Relaxed point defects in Ba4Bi2O (I4mm)

Each is one defect in a periodic cell, named by the atoms that it adds and removes. Nearby atoms may have rearranged, and its site needn't be the most stable one. Unless it was free, the lattice is the bulk crystal's, which may come from another functional.

K in place of one Ba atom (Ba31Bi16KO8, charge -1), relaxed in r2SCAN+rVV10:
56
Lattice="-10.5191 0 0 0 -10.5191 0 -5.2596 -5.2596 18.7663" pbc="T T T"
Ba -10.521 -10.475 0.039
Ba -10.519 -5.307 0.041
Ba -5.262 -5.254 0.018
Ba -5.257 -0.008 0.019
Bi -7.862 -7.892 0.479
Bi -2.658 -7.887 0.477
Bi -7.887 -2.627 0.519
Bi -2.632 -2.633 0.52
O -10.518 -10.595 2.68
O -5.256 -10.516 2.715
O -5.265 -5.264 2.714
O -10.523 -5.189 2.677
Ba -7.957 -10.432 3.069
Ba -2.569 -10.435 3.072
K -10.52 -7.885 3.055
Ba -5.265 -7.892 3.082
Ba -7.949 -5.345 3.071
Ba -2.572 -5.34 3.071
Ba -10.525 -2.633 3.082
Ba -5.259 -2.628 3.074
Bi -7.868 -7.891 5.71
Bi -2.652 -7.888 5.713
Bi -7.893 -2.63 5.673
Bi -2.627 -2.633 5.67
Ba -10.519 -10.473 6.39
Ba -5.257 -10.525 6.407
Ba -10.516 -5.311 6.39
Ba -5.259 -5.258 6.409
Ba -7.896 -2.63 9.34
Ba -2.625 -2.632 9.341
Ba -7.882 -7.891 9.353
Ba -2.638 -7.89 9.353
Bi -10.52 -10.517 9.881
Bi -5.26 -10.522 9.891
Bi -10.519 -5.264 9.882
Bi -5.261 -5.258 9.889
O -13.149 -13.15 12.059
O -7.892 -13.15 12.057
O -13.151 -7.89 12.067
O -7.889 -7.89 12.066
Ba -10.52 -13.153 12.437
Ba -5.261 -13.146 12.44
Ba -13.154 -10.519 12.443
Ba -7.888 -10.52 12.442
Ba -10.52 -7.886 12.444
Ba -13.147 -5.261 12.443
Ba -7.895 -5.261 12.442
Ba -5.261 -7.893 12.45
Bi -10.519 -10.518 15.05
Bi -10.518 -5.264 15.047
Bi -5.259 -10.522 15.05
Bi -5.26 -5.26 15.053
Ba -13.138 -13.153 15.826
Ba -7.896 -13.15 15.829
Ba -13.156 -7.891 15.854
Ba -7.879 -7.893 15.854

K in place of one Ba atom (Ba31Bi16KO8, charge +1), relaxed in r2SCAN+rVV10:
56
Lattice="-10.5191 0 0 0 -10.5191 0 -5.2596 -5.2596 18.7663" pbc="T T T"
Bi -2.553 -7.968 0.516
Bi -7.984 -7.928 0.47
Bi -8.002 -2.52 0.511
Bi -2.593 -2.536 0.469
O -5.267 -5.254 2.51
O -5.16 -10.517 2.796
O -10.524 -5.363 2.796
Ba -5.282 -7.824 2.991
Ba -7.878 -5.227 2.976
Ba -2.696 -5.238 2.99
Ba -5.293 -2.644 2.976
Ba -7.76 -10.402 3.101
Ba -10.638 -2.761 3.099
Ba -2.733 -10.531 3.15
Ba -10.508 -7.789 3.152
O -9.46 -11.583 4.431
Bi -8.085 -2.437 5.548
Bi -2.681 -7.839 5.578
Bi -7.824 -7.675 5.628
Bi -2.845 -2.696 5.627
Ba -5.237 -10.423 6.422
Ba -10.615 -5.283 6.422
K -10.593 -10.459 6.501
Ba -5.122 -5.397 6.493
Ba -2.618 -13.085 9.307
Ba -13.109 -7.93 9.331
Ba -7.956 -7.905 9.306
Ba -7.964 -13.077 9.358
Bi -5.282 -10.499 9.847
Bi -10.541 -5.241 9.847
Bi -5.288 -5.234 9.872
Bi -10.533 -10.508 9.954
O -7.916 -13.126 12.019
O -13.167 -7.874 12.021
O -13.174 -13.129 12.053
O -7.912 -7.868 12.053
Ba -10.547 -13.133 12.418
Ba -5.28 -13.122 12.376
Ba -13.175 -10.501 12.419
Ba -7.907 -10.494 12.419
Ba -10.54 -7.866 12.418
Ba -5.28 -7.876 12.365
Ba -13.165 -5.242 12.365
Ba -7.918 -5.243 12.375
Bi -5.279 -5.242 14.93
Bi -10.535 -10.506 15.042
Bi -5.278 -10.504 15.048
Bi -10.536 -5.243 15.048
Ba -13.145 -13.12 15.733
Ba -7.92 -7.895 15.732
Ba -7.922 -13.119 15.765
Ba -13.147 -7.892 15.773
Ba -5.275 -5.246 18.335
Ba -10.536 -10.505 18.644
Ba -5.278 -10.529 18.672
Ba -10.512 -5.243 18.672

K in place of one Ba atom (Ba31Bi16KO8, atomic moments summing to 0.7 μB), relaxed in r2SCAN+rVV10:
56
Lattice="-10.5191 0 0 0 -10.5191 0 -5.2596 -5.2596 18.7663" pbc="T T T"
Ba -10.517 -10.471 0.038
Ba -5.253 -10.521 0.021
Ba -10.514 -5.308 0.038
Ba -5.258 -5.257 0.02
Bi -7.862 -7.898 0.485
Bi -2.657 -7.894 0.486
Bi -7.889 -2.635 0.529
Bi -2.633 -2.637 0.529
O -10.517 -10.597 2.676
O -5.256 -10.517 2.716
O -5.261 -5.265 2.716
O -10.52 -5.188 2.675
Ba -7.955 -10.431 3.073
Ba -2.567 -10.43 3.076
K -10.521 -7.888 3.055
Ba -5.264 -7.891 3.085
Ba -7.951 -5.351 3.074
Ba -2.568 -5.349 3.073
Ba -10.525 -2.632 3.086
Ba -5.259 -2.629 3.079
Bi -7.872 -7.888 5.699
Bi -2.649 -7.886 5.705
Bi -7.893 -2.626 5.66
Bi -2.622 -2.627 5.66
Ba -10.526 -10.465 6.389
Ba -5.26 -10.519 6.405
Ba -10.522 -5.313 6.389
Ba -5.262 -5.259 6.406
Ba -7.895 -2.631 9.348
Ba -2.622 -2.632 9.35
Ba -7.881 -7.892 9.361
Ba -2.637 -7.89 9.362
Bi -10.519 -10.519 9.877
Bi -5.259 -10.525 9.884
Bi -10.518 -5.263 9.875
Bi -5.259 -5.257 9.888
O -13.148 -13.151 12.059
O -7.891 -13.151 12.056
O -13.15 -7.891 12.069
O -7.888 -7.891 12.067
Ba -5.26 -13.154 12.441
Ba -10.52 -13.145 12.437
Ba -13.146 -10.52 12.444
Ba -7.895 -10.52 12.444
Ba -10.519 -7.895 12.446
Ba -13.154 -5.262 12.444
Ba -7.886 -5.261 12.444
Ba -5.26 -7.886 12.452
Bi -10.521 -10.513 15.049
Bi -5.261 -10.517 15.056
Bi -10.52 -5.264 15.052
Bi -5.262 -5.259 15.052
Ba -13.144 -13.149 15.816
Ba -7.899 -13.147 15.817
Ba -13.161 -7.888 15.843
Ba -7.884 -7.89 15.843

S in place of one Bi atom (Ba32Bi15O8S, charge +1), loosely relaxed in r2SCAN+rVV10:
56
Lattice="-10.5191 0 0 0 -10.5191 0 -5.2596 -5.2596 18.7663" pbc="T T T"
Ba -5.256 -5.254 0.013
Ba -0.002 -5.254 -0.001
Ba -5.255 -0.005 0.001
Bi -7.885 -7.882 0.525
Bi -2.64 -7.884 0.535
Bi -7.886 -2.638 0.53
Bi -2.637 -2.633 0.537
O -10.521 -10.519 2.613
O -5.261 -10.518 2.714
O -10.52 -5.259 2.712
O -5.262 -5.259 2.738
Ba -7.914 -10.513 3.078
Ba -2.609 -10.524 3.071
Ba -10.516 -7.912 3.079
Ba -5.264 -7.898 3.073
Ba -7.9 -5.261 3.075
Ba -2.623 -5.253 3.063
Ba -10.528 -2.607 3.072
Ba -5.257 -2.621 3.062
Bi -7.92 -7.916 5.702
Bi -2.601 -7.919 5.692
Bi -7.922 -2.602 5.698
Bi -2.595 -2.598 5.706
Ba -5.261 -10.515 6.406
Ba -10.514 -5.26 6.398
Ba -5.264 -5.263 6.393
Ba -10.517 -10.52 6.792
Ba -7.831 -7.841 9.345
Ba -2.689 -7.829 9.342
Ba -7.826 -2.679 9.338
Ba -2.688 -2.68 9.355
Bi -5.269 -10.52 9.851
Bi -10.525 -5.26 9.853
Bi -5.259 -5.26 9.861
S -10.516 -10.51 10.103
O -13.149 -13.139 12.003
O -7.903 -13.14 11.997
O -13.148 -7.893 12
O -7.901 -7.892 11.999
Ba -10.519 -13.125 12.372
Ba -13.128 -10.519 12.368
Ba -7.903 -10.52 12.366
Ba -10.526 -7.909 12.372
Ba -5.263 -13.134 12.459
Ba -5.263 -7.9 12.464
Ba -13.138 -5.26 12.459
Ba -7.896 -5.261 12.476
Bi -10.519 -10.522 14.999
Bi -5.261 -10.52 15.007
Bi -10.515 -5.256 15.003
Bi -5.265 -5.26 15.026
Ba -13.136 -13.135 15.842
Ba -7.897 -13.142 15.837
Ba -13.14 -7.898 15.841
Ba -7.899 -7.898 15.838
Ba -5.264 -5.265 18.719

S in place of one Bi atom (Ba32Bi15O8S, charge -1), relaxed in r2SCAN+rVV10:
56
Lattice="-10.5191 0 0 0 -10.5191 0 -5.2596 -5.2596 18.7663" pbc="T T T"
Bi -7.883 -7.868 0.49
Bi -2.635 -7.869 0.502
Bi -7.881 -2.621 0.498
Bi -2.635 -2.62 0.504
O -10.514 -10.507 2.603
O -5.253 -10.504 2.692
O -10.513 -5.246 2.696
O -5.25 -5.241 2.72
Ba -7.908 -10.499 3.071
Ba -2.604 -10.509 3.091
Ba -10.508 -7.901 3.079
Ba -5.258 -7.884 3.091
Ba -7.892 -5.248 3.082
Ba -2.615 -5.243 3.075
Ba -10.516 -2.595 3.09
Ba -5.251 -2.606 3.079
Bi -7.89 -7.893 5.663
Bi -2.592 -7.906 5.671
Bi -7.9 -2.598 5.662
Bi -2.578 -2.58 5.688
Ba -10.515 -5.255 6.442
Ba -5.199 -5.216 6.422
Ba -5.264 -10.512 6.453
Ba -10.467 -10.485 6.887
Ba -13.13 -13.125 9.337
Ba -2.656 -7.884 9.3
Ba -7.749 -7.757 9.285
Ba -7.84 -2.687 9.283
Bi -5.287 -10.532 9.875
Bi -10.544 -5.278 9.865
Bi -5.246 -5.25 9.878
S -10.737 -10.669 10.143
O -7.911 -7.915 11.936
O -13.172 -13.173 12.034
O -7.916 -13.166 11.953
O -13.162 -7.92 11.975
Ba -10.521 -13.109 12.342
Ba -7.916 -10.52 12.289
Ba -10.515 -7.939 12.295
Ba -5.265 -13.146 12.414
Ba -13.12 -10.523 12.369
Ba -5.251 -7.886 12.418
Ba -13.135 -5.264 12.414
Ba -7.886 -5.257 12.416
Bi -10.522 -10.542 15
Bi -5.293 -10.539 14.998
Bi -10.519 -5.302 14.992
Bi -5.269 -5.288 15.022
Ba -13.166 -13.151 15.785
Ba -7.921 -13.139 15.808
Ba -13.157 -7.894 15.802
Ba -7.93 -7.912 15.809
Ba -5.267 -5.256 18.714
Ba -10.517 -15.764 18.753
Ba -10.522 -10.515 18.76
Ba -5.258 -10.508 18.753

S in place of one Bi atom (Ba32Bi15O8S, atomic moments summing to 0.3 μB), relaxed in r2SCAN+rVV10:
56
Lattice="-10.5191 0 0 0 -10.5191 0 -5.2596 -5.2596 18.7663" pbc="T T T"
Ba -5.258 -5.253 0.001
Bi -7.88 -7.871 0.494
Bi -2.633 -7.87 0.505
Bi -7.88 -2.624 0.502
Bi -2.634 -2.624 0.506
O -10.516 -10.509 2.605
O -5.254 -10.507 2.699
O -10.514 -5.248 2.702
O -5.252 -5.245 2.727
Ba -7.908 -10.51 3.073
Ba -2.603 -10.501 3.09
Ba -10.518 -7.902 3.077
Ba -5.249 -7.885 3.081
Ba -2.615 -5.251 3.075
Ba -7.892 -5.241 3.081
Ba -10.509 -2.597 3.086
Ba -5.26 -2.608 3.076
Bi -7.901 -7.899 5.674
Bi -2.595 -7.908 5.672
Bi -7.904 -2.6 5.667
Bi -2.587 -2.587 5.688
Ba -5.265 -10.513 6.426
Ba -10.518 -5.256 6.423
Ba -5.223 -5.233 6.404
Ba -10.489 -10.503 6.847
Ba -2.67 -7.874 9.3
Ba -7.789 -7.793 9.287
Ba -7.85 -2.686 9.289
Ba -2.631 -2.629 9.324
Bi -5.271 -10.523 9.867
Bi -10.528 -5.272 9.864
Bi -5.244 -5.248 9.872
S -10.662 -10.623 10.135
O -7.916 -7.917 11.94
O -13.164 -13.164 12.012
O -7.914 -13.161 11.96
O -13.161 -7.915 11.975
Ba -10.521 -13.12 12.349
Ba -7.929 -10.524 12.314
Ba -10.521 -7.933 12.321
Ba -5.264 -13.156 12.419
Ba -13.127 -10.522 12.366
Ba -5.259 -7.888 12.426
Ba -13.151 -5.263 12.418
Ba -7.889 -5.261 12.421
Bi -10.518 -10.528 14.982
Bi -5.279 -10.525 14.991
Bi -10.518 -5.28 14.988
Bi -5.264 -5.271 15.012
Ba -13.151 -13.146 15.801
Ba -7.907 -13.14 15.816
Ba -13.147 -7.897 15.813
Ba -7.914 -7.908 15.82
Ba -5.261 -5.254 18.724
Ba -10.514 -15.767 18.761
Ba -15.773 -10.509 18.761

S in place of one Bi atom (Ba32Bi15O8S, charge +1), relaxed in HSE06:
56
Lattice="-10.5191 0 0 0 -10.5191 0 -5.2596 -5.2596 18.7663" pbc="T T T"
Ba -5.26 -10.517 0
Ba -10.518 -5.26 0.002
Ba -5.26 -5.259 0.01
Bi -7.883 -7.88 0.522
Bi -2.638 -7.881 0.524
Bi -7.884 -2.636 0.524
Bi -2.638 -2.635 0.522
O -10.52 -10.518 2.611
O -5.26 -10.516 2.705
O -10.519 -5.257 2.705
O -5.26 -5.256 2.735
Ba -7.91 -10.514 3.073
Ba -2.61 -10.517 3.074
Ba -10.518 -7.908 3.072
Ba -5.262 -7.896 3.072
Ba -7.899 -5.259 3.072
Ba -2.621 -5.258 3.07
Ba -10.521 -2.608 3.073
Ba -5.261 -2.619 3.072
Bi -7.919 -7.919 5.708
Bi -2.602 -7.919 5.701
Bi -7.921 -2.599 5.7
Bi -2.599 -2.598 5.709
Ba -5.259 -10.518 6.414
Ba -10.518 -5.26 6.415
Ba -5.26 -5.261 6.401
Ba -10.519 -10.52 6.805
Ba -2.693 -7.824 9.338
Ba -7.828 -2.693 9.338
Ba -7.833 -7.83 9.351
Ba -2.691 -2.691 9.353
Bi -5.265 -10.519 9.868
Bi -10.522 -5.259 9.871
Bi -5.262 -5.26 9.882
S -10.52 -10.513 10.103
O -13.144 -13.137 11.986
O -7.902 -13.139 11.981
O -13.145 -7.896 11.982
O -7.902 -7.897 11.986
Ba -10.519 -13.124 12.363
Ba -13.123 -10.518 12.366
Ba -7.916 -10.52 12.365
Ba -10.524 -7.913 12.364
Ba -13.145 -5.26 12.45
Ba -5.262 -13.144 12.452
Ba -5.261 -7.893 12.455
Ba -7.899 -5.26 12.452
Bi -10.518 -10.519 14.986
Bi -5.262 -10.519 14.993
Bi -10.517 -5.259 14.995
Bi -5.262 -5.26 15.02
Ba -13.138 -13.138 15.861
Ba -7.896 -13.143 15.861
Ba -13.142 -7.897 15.86
Ba -7.899 -7.9 15.858
Ba -5.26 -5.258 18.736

S in place of one Bi atom (Ba32Bi15O8S, atomic moments summing to 0.2 μB), relaxed in HSE06:
56
Lattice="-10.5191 0 0 0 -10.5191 0 -5.2596 -5.2596 18.7663" pbc="T T T"
Ba -5.253 -10.508 -0.001
Ba -5.255 -5.252 0.005
Ba -10.512 -5.25 -0.002
Bi -7.877 -7.871 0.504
Bi -2.632 -7.871 0.511
Bi -7.878 -2.625 0.508
Bi -2.632 -2.624 0.512
O -10.514 -10.508 2.6
O -5.253 -10.506 2.691
O -10.512 -5.247 2.691
O -5.251 -5.244 2.721
Ba -7.904 -10.505 3.073
Ba -2.604 -10.51 3.084
Ba -10.511 -7.898 3.075
Ba -5.257 -7.885 3.075
Ba -7.891 -5.25 3.075
Ba -2.614 -5.246 3.071
Ba -10.516 -2.599 3.08
Ba -5.253 -2.608 3.072
Bi -7.907 -7.907 5.676
Bi -2.599 -7.907 5.673
Bi -7.908 -2.599 5.671
Bi -2.591 -2.592 5.687
Ba -5.264 -10.515 6.447
Ba -10.519 -5.259 6.444
Ba -5.236 -5.241 6.42
Ba -10.506 -10.509 6.873
Ba -7.793 -7.793 9.296
Ba -2.694 -7.846 9.294
Ba -7.834 -2.704 9.288
Ba -2.678 -2.675 9.321
Bi -5.268 -10.526 9.868
Bi -10.53 -5.266 9.867
Bi -5.257 -5.258 9.872
S -10.597 -10.573 10.152
O -7.916 -7.916 11.936
O -13.159 -13.159 11.993
O -7.915 -13.157 11.954
O -13.157 -7.914 11.965
Ba -10.524 -13.125 12.326
Ba -13.127 -10.525 12.335
Ba -7.925 -10.526 12.3
Ba -10.525 -7.927 12.305
Ba -5.266 -13.146 12.407
Ba -5.261 -7.9 12.405
Ba -13.144 -5.266 12.408
Ba -7.9 -5.262 12.405
Bi -10.518 -10.525 14.984
Bi -5.273 -10.524 14.987
Bi -10.519 -5.274 14.986
Bi -5.266 -5.27 15.013
Ba -13.145 -13.142 15.825
Ba -7.901 -13.139 15.837
Ba -13.143 -7.895 15.833
Ba -7.907 -7.904 15.839
Ba -5.257 -5.252 18.735

S in place of one Bi atom (Ba32Bi15O8S, charge -1), relaxed in HSE06:
56
Lattice="-10.5191 0 0 0 -10.5191 0 -5.2596 -5.2596 18.7663" pbc="T T T"
Ba -5.253 -10.504 0.003
Ba -5.256 -5.251 0.007
Ba -10.514 -5.246 0.003
Bi -7.879 -7.866 0.493
Bi -2.631 -7.867 0.504
Bi -7.879 -2.619 0.501
Bi -2.631 -2.619 0.507
O -10.512 -10.503 2.605
O -5.251 -10.501 2.688
O -10.51 -5.242 2.691
O -5.246 -5.238 2.716
Ba -7.902 -10.499 3.091
Ba -2.603 -10.506 3.107
Ba -10.507 -7.894 3.094
Ba -5.254 -7.88 3.094
Ba -7.888 -5.246 3.092
Ba -2.612 -5.24 3.089
Ba -10.513 -2.595 3.105
Ba -5.249 -2.604 3.087
Bi -7.893 -7.897 5.657
Bi -2.598 -7.903 5.664
Bi -7.899 -2.601 5.658
Bi -2.582 -2.584 5.684
Ba -5.213 -5.22 6.449
Ba -5.268 -10.514 6.484
Ba -10.516 -5.262 6.481
Ba -10.481 -10.489 6.929
Ba -2.684 -7.863 9.274
Ba -7.759 -7.762 9.264
Ba -7.837 -2.702 9.263
Ba -2.645 -2.643 9.317
Bi -5.279 -10.534 9.882
Bi -10.542 -5.274 9.879
Bi -5.251 -5.252 9.884
S -10.687 -10.649 10.187
O -7.921 -13.165 11.949
O -7.92 -7.923 11.918
O -13.169 -13.171 12.021
O -13.162 -7.924 11.966
Ba -10.523 -13.123 12.309
Ba -13.127 -10.528 12.328
Ba -7.926 -10.527 12.262
Ba -10.522 -7.94 12.266
Ba -5.266 -13.148 12.382
Ba -5.256 -7.9 12.379
Ba -13.139 -5.268 12.384
Ba -7.899 -5.261 12.377
Bi -10.518 -10.535 14.997
Bi -5.288 -10.533 14.991
Bi -10.519 -5.294 14.988
Bi -5.271 -5.282 15.016
Ba -13.158 -13.146 15.803
Ba -7.911 -13.136 15.822
Ba -13.149 -7.891 15.818
Ba -7.92 -7.906 15.825
Ba -5.26 -15.77 18.741

F in place of one O atom (Ba32Bi16FO7, charge +1), relaxed in r2SCAN+rVV10:
56
Lattice="-10.5191 0 0 0 -10.5191 0 -5.2596 -5.2596 18.7663" pbc="T T T"
Bi -7.913 -7.914 0.524
Bi -2.607 -7.914 0.528
Bi -7.913 -2.608 0.526
Bi -2.606 -2.606 0.522
F -10.517 -10.524 2.681
O -5.26 -10.52 2.727
O -10.52 -5.262 2.727
O -5.261 -5.261 2.664
Ba -7.797 -10.524 3.07
Ba -2.727 -10.513 3.069
Ba -5.257 -7.86 3.074
Ba -10.526 -7.794 3.07
Ba -7.86 -5.254 3.076
Ba -2.662 -5.264 3.072
Ba -10.515 -2.725 3.07
Ba -5.267 -2.66 3.073
Bi -2.617 -7.903 5.646
Bi -7.902 -2.618 5.647
Bi -7.901 -7.902 5.651
Bi -2.618 -2.618 5.654
Ba -10.518 -10.524 6.534
Ba -5.26 -10.522 6.477
Ba -10.517 -5.26 6.476
Ba -5.259 -5.261 6.476
Ba -7.888 -7.888 9.384
Ba -2.631 -7.888 9.384
Ba -7.888 -2.632 9.381
Ba -2.631 -2.631 9.383
Bi -10.519 -10.519 9.928
Bi -5.26 -10.519 9.911
Bi -10.52 -5.26 9.911
Bi -5.259 -5.26 9.91
O -13.15 -13.149 12.085
O -7.89 -13.149 12.083
O -13.15 -7.889 12.085
O -7.89 -7.89 12.085
Ba -5.26 -7.893 12.45
Ba -13.146 -5.26 12.45
Ba -10.52 -13.152 12.455
Ba -5.26 -13.144 12.452
Ba -13.154 -10.519 12.453
Ba -7.887 -10.519 12.455
Ba -10.52 -7.885 12.452
Ba -7.895 -5.26 12.452
Bi -5.259 -5.26 15.044
Bi -10.519 -10.517 15.063
Bi -5.258 -10.517 15.068
Bi -10.519 -5.261 15.067
Ba -13.136 -13.138 15.803
Ba -7.898 -13.14 15.804
Ba -13.137 -7.901 15.807
Ba -7.899 -7.902 15.804
Ba -5.26 -5.26 18.576
Ba -10.521 -10.519 18.721
Ba -5.26 -10.521 18.703
Ba -10.519 -5.261 18.704

F in place of one O atom (Ba32Bi16FO7, charge -1), relaxed in r2SCAN+rVV10:
56
Lattice="-10.5191 0 0 0 -10.5191 0 -5.2596 -5.2596 18.7663" pbc="T T T"
Bi -7.949 -7.948 0.514
Bi -2.584 -7.932 0.493
Bi -7.933 -2.582 0.499
Bi -2.567 -2.567 0.514
O -5.253 -5.265 2.604
O -5.259 -10.525 2.692
O -10.512 -5.259 2.69
Ba -7.835 -10.533 3.116
Ba -2.677 -10.503 3.118
Ba -5.263 -7.876 3.055
Ba -10.533 -7.838 3.118
Ba -7.869 -5.266 3.054
Ba -2.641 -5.255 3.053
Ba -10.503 -2.68 3.116
Ba -5.252 -2.649 3.054
F -10.523 -10.514 3.852
Bi -7.854 -7.877 5.683
Bi -2.645 -7.87 5.689
Bi -7.855 -2.66 5.692
Bi -2.639 -2.662 5.683
Ba -10.511 -10.524 6.477
Ba -5.247 -10.525 6.452
Ba -10.511 -5.269 6.453
Ba -5.255 -5.262 6.477
Ba -7.896 -13.144 9.372
Ba -7.894 -7.892 9.363
Ba -2.632 -7.888 9.363
Ba -2.628 -2.627 9.363
Bi -10.525 -10.515 9.942
Bi -5.273 -10.513 9.908
Bi -5.269 -5.252 9.91
Bi -10.527 -5.247 9.909
O -13.15 -13.147 12.075
O -7.894 -13.147 12.094
O -13.148 -7.893 12.072
O -7.894 -7.891 12.075
Ba -5.261 -13.136 12.44
Ba -13.154 -10.517 12.445
Ba -10.524 -7.886 12.445
Ba -5.264 -7.898 12.436
Ba -13.143 -5.258 12.436
Ba -7.904 -5.26 12.439
Ba -10.524 -13.149 12.457
Ba -7.891 -10.516 12.457
Bi -5.258 -5.262 14.952
Bi -10.52 -10.518 15.06
Bi -5.254 -10.521 15.064
Bi -10.517 -5.264 15.064
Ba -13.124 -13.123 15.822
Ba -7.901 -13.135 15.806
Ba -13.137 -7.9 15.814
Ba -7.914 -7.914 15.822
Ba -5.255 -5.261 18.382
Ba -10.514 -10.521 18.732
Ba -5.255 -10.522 18.719
Ba -10.513 -5.259 18.72

F in place of one O atom (Ba64Bi32FO15, atomic moments summing to 0.3 μB), relaxed in r2SCAN+rVV10:
112
Lattice="-10.5191 -10.5191 0 10.5191 -10.5191 0 0 0 18.7663" pbc="T T T"
Bi -2.631 -13.149 0.505
Bi 2.63 -13.149 0.506
Bi -7.917 -7.916 0.514
Bi -2.631 -7.888 0.506
Bi 2.63 -7.888 0.505
Bi 7.917 -7.916 0.515
Bi -2.603 -2.603 0.514
Bi 2.602 -2.602 0.515
O 0 -15.799 2.705
O -5.28 -10.519 2.705
O -0.001 -10.519 2.7
O 5.28 -10.519 2.704
O -5.26 -5.259 2.674
O 5.259 -5.259 2.674
O 0 -5.239 2.705
F 0 0 2.67
Ba -0.002 -18.317 3.056
Ba -2.645 -15.766 3.06
Ba 2.645 -15.764 3.059
Ba -5.248 -13.163 3.061
Ba 5.244 -13.163 3.06
Ba 0 -13.149 3.063
Ba -7.799 -10.519 3.054
Ba -2.63 -10.517 3.062
Ba 2.629 -10.52 3.062
Ba 7.799 -10.518 3.056
Ba -5.246 -7.874 3.061
Ba -0.003 -7.889 3.063
Ba 5.246 -7.874 3.061
Ba -2.645 -5.274 3.059
Ba 2.644 -5.271 3.06
Ba 0 -2.721 3.057
Bi -2.632 -13.151 5.669
Bi 2.634 -13.151 5.668
Bi -7.903 -7.902 5.652
Bi -2.632 -7.886 5.668
Bi 2.633 -7.886 5.669
Bi 7.905 -7.903 5.651
Bi -2.614 -2.615 5.652
Bi 2.616 -2.616 5.651
Ba 0.003 -10.519 6.444
Ba -5.256 -15.778 6.457
Ba 0.004 -15.769 6.456
Ba -10.514 -10.519 6.529
Ba -5.247 -10.518 6.455
Ba 5.253 -10.519 6.455
Ba -5.256 -5.259 6.458
Ba 0.003 -5.268 6.456
Ba 2.633 -18.402 9.366
Ba 7.881 -13.154 9.365
Ba -2.629 -13.145 9.364
Ba 2.624 -13.146 9.364
Ba -2.63 -7.892 9.364
Ba 2.624 -7.892 9.364
Ba 7.882 -7.884 9.365
Ba 2.632 -2.635 9.366
Bi -0.001 -15.778 9.893
Bi -5.262 -10.519 9.893
Bi -0.001 -10.519 9.89
Bi 5.258 -10.519 9.893
Bi -5.261 -5.259 9.893
Bi -0.002 -5.259 9.893
Bi 5.258 -5.259 9.893
Bi -0.001 0.001 9.922
O -2.631 -13.148 12.082
O 2.628 -13.148 12.082
O -7.889 -7.888 12.083
O -2.631 -7.89 12.082
O 2.628 -7.89 12.082
O 7.887 -7.888 12.082
O -2.632 -2.631 12.082
O 2.63 -2.631 12.083
Ba -0.001 -18.401 12.448
Ba -2.631 -15.776 12.446
Ba 2.629 -15.776 12.446
Ba -5.258 -13.149 12.447
Ba -0.001 -13.145 12.448
Ba 5.257 -13.149 12.446
Ba -7.884 -10.519 12.447
Ba -2.628 -10.519 12.447
Ba 2.625 -10.519 12.447
Ba 7.882 -10.519 12.447
Ba -5.259 -7.888 12.447
Ba -0.001 -7.893 12.448
Ba 5.257 -7.889 12.447
Ba -2.631 -5.261 12.446
Ba 2.629 -5.262 12.446
Ba -0.001 -2.636 12.448
Bi 0 0.001 15.024
Bi 0 -15.779 15.052
Bi -5.261 -10.518 15.053
Bi 0 -10.519 15.054
Bi 5.26 -10.519 15.052
Bi -5.26 -5.259 15.052
Bi 0 -5.259 15.052
Bi 5.259 -5.259 15.052
Ba -2.643 -18.392 15.81
Ba -7.869 -13.164 15.81
Ba -2.622 -13.144 15.818
Ba 2.629 -13.144 15.818
Ba -7.869 -7.873 15.81
Ba -2.622 -7.893 15.818
Ba 2.629 -7.893 15.818
Ba -2.642 -2.646 15.81
Ba 10.516 -10.519 18.549
Ba -0.002 -15.765 18.713
Ba 5.257 -15.778 18.718
Ba -5.248 -10.518 18.714
Ba -0.002 -10.519 18.735
Ba 5.245 -10.519 18.713
Ba -0.002 -5.272 18.713
Ba 5.257 -5.259 18.718

F in place of one O atom (Ba32Bi16FO7, charge +1), relaxed in HSE06:
56
Lattice="-10.5191 0 0 0 -10.5191 0 -5.2596 -5.2596 18.7663" pbc="T T T"
Bi -7.919 -7.919 0.523
Bi -2.605 -7.916 0.527
Bi -7.916 -2.605 0.529
Bi -2.603 -2.603 0.523
F -10.516 -10.522 2.675
O -5.258 -10.519 2.72
O -10.519 -5.26 2.722
O -5.26 -5.26 2.659
Ba -7.789 -10.526 3.066
Ba -2.731 -10.512 3.068
Ba -5.254 -7.86 3.065
Ba -10.528 -7.788 3.068
Ba -7.861 -5.252 3.065
Ba -2.66 -5.266 3.064
Ba -10.514 -2.73 3.066
Ba -5.268 -2.658 3.065
Bi -2.616 -7.905 5.647
Bi -7.904 -2.616 5.648
Bi -7.904 -7.904 5.653
Bi -2.617 -2.617 5.653
Ba -5.259 -10.522 6.49
Ba -10.519 -5.262 6.49
Ba -5.257 -5.263 6.494
Ba -10.518 -10.522 6.551
Ba -7.888 -7.887 9.383
Ba -2.633 -7.887 9.383
Ba -7.888 -2.632 9.385
Ba -2.634 -2.632 9.384
Bi -10.52 -10.52 9.934
Bi -5.26 -10.52 9.91
Bi -10.519 -5.26 9.91
Bi -5.26 -5.26 9.907
O -13.149 -13.148 12.079
O -7.889 -13.148 12.078
O -13.149 -7.888 12.077
O -7.89 -7.888 12.078
Ba -10.519 -13.151 12.448
Ba -5.26 -13.145 12.446
Ba -13.153 -10.518 12.448
Ba -7.887 -10.519 12.448
Ba -10.519 -7.885 12.448
Ba -5.26 -7.892 12.446
Ba -13.146 -5.259 12.446
Ba -7.894 -5.259 12.446
Bi -5.26 -5.259 15.043
Bi -10.519 -10.52 15.074
Bi -5.26 -10.52 15.067
Bi -10.519 -5.26 15.068
Ba -13.134 -13.138 15.822
Ba -7.899 -13.139 15.824
Ba -13.136 -7.903 15.823
Ba -7.901 -7.905 15.822
Ba -5.261 -5.261 18.562
Ba -10.521 -10.52 18.723
Ba -5.26 -10.52 18.702
Ba -10.52 -5.26 18.701
